Relaxed crystal structures

MgZn15Ta8N24 (P1), relaxed in r2SCANh:
{"group": "P1", "cell": {"a": 7.857, "b": 9.817, "c": 7.856, "alpha": 90, "beta": 93.97, "gamma": 90.01}, "sites": [["Mg", "1a", 0.1649, 0.6712, 0.827], ["Zn", "1a", 0.0804, 0.3276, 0.4189], ["Zn", "1a", 0.1693, 0.3285, 0.8302], ["Zn", "1a", 0.0813, 0.6716, 0.4172], ["Zn", "1a", 0.9186, 0.1723, 0.0803], ["Zn", "1a", 0.8298, 0.8292, 0.6694], ["Zn", "1a", 0.9184, 0.829, 0.0804], ["Zn", "1a", 0.8301, 0.1723, 0.6689], ["Zn", "1a", 0.6702, 0.6722, 0.3311], ["Zn", "1a", 0.5801, 0.3275, 0.9189], ["Zn", "1a", 0.6688, 0.3273, 0.3304], ["Zn", "1a", 0.58, 0.6718, 0.9196], ["Zn", "1a", 0.4185, 0.1721, 0.5802], ["Zn", "1a", 0.3306, 0.8275, 0.1686], ["Zn", "1a", 0.4197, 0.8281, 0.5794], ["Zn", "1a", 0.3302, 0.1721, 0.169], ["Ta", "1a", 0.0801, 0, 0.4095], ["Ta", "1a", 0.1592, 0.0026, 0.8302], ["Ta", "1a", 0.8294, 0.4992, 0.6597], ["Ta", "1a", 0.9089, 0.4993, 0.0807], ["Ta", "1a", 0.5798, 0, 0.9097], ["Ta", "1a", 0.6597, 0.0003, 0.33], ["Ta", "1a", 0.3309, 0.4996, 0.1604], ["Ta", "1a", 0.4112, 0.4994, 0.5789], ["N", "1a", 0.2555, 0.0003, 0.6029], ["N", "1a", 0.8531, 0.0003, 0.5056], ["N", "1a", 0.1039, 0.1591, 0.2741], ["N", "1a", 0.0233, 0.8451, 0.8545], ["N", "1a", 0.1042, 0.8408, 0.2741], ["N", "1a", 0.0237, 0.1616, 0.8541], ["N", "1a", 0.004, 0.4996, 0.8535], ["N", "1a", 0.6031, 0.4998, 0.7562], ["N", "1a", 0.8564, 0.6594, 0.5266], ["N", "1a", 0.7735, 0.3402, 0.1043], ["N", "1a", 0.8541, 0.3405, 0.524], ["N", "1a", 0.775, 0.6594, 0.1045], ["N", "1a", 0.7554, 0.0004, 0.103], ["N", "1a", 0.353, 0.0003, 0.0058], ["N", "1a", 0.6038, 0.159, 0.7741], ["N", "1a", 0.5253, 0.8407, 0.3535], ["N", "1a", 0.6035, 0.8405, 0.7747], ["N", "1a", 0.5239, 0.1591, 0.3542], ["N", "1a", 0.5082, 0.4995, 0.3526], ["N", "1a", 0.1029, 0.4993, 0.2552], ["N", "1a", 0.3539, 0.6581, 0.0252], ["N", "1a", 0.2743, 0.341, 0.6036], ["N", "1a", 0.3542, 0.3407, 0.0242], ["N", "1a", 0.2774, 0.6587, 0.5998]]}
